Relaxed crystal structures

ThFe (P21/m), relaxed in PBEsol:
{"group": "P2_1/m", "cell": {"a": 5.765, "b": 3.775, "c": 7.345, "beta": 93.83}, "sites": [["Th", "2e", 0.1322, 0.25, 0.1881], ["Th", "2e", 0.3417, 0.25, 0.6655], ["Fe", "2e", 0.5832, 0.25, 0.0541], ["Fe", "2e", 0.8409, 0.25, 0.5526]]}

MnP (Pnma), relaxed in PBEsol:
{"group": "Pnma", "cell": {"a": 5.226, "b": 2.923, "c": 5.83}, "sites": [["Mn", "4c", 0.0034, 0.25, 0.1976], ["P", "4c", 0.1872, 0.25, 0.5609]]}
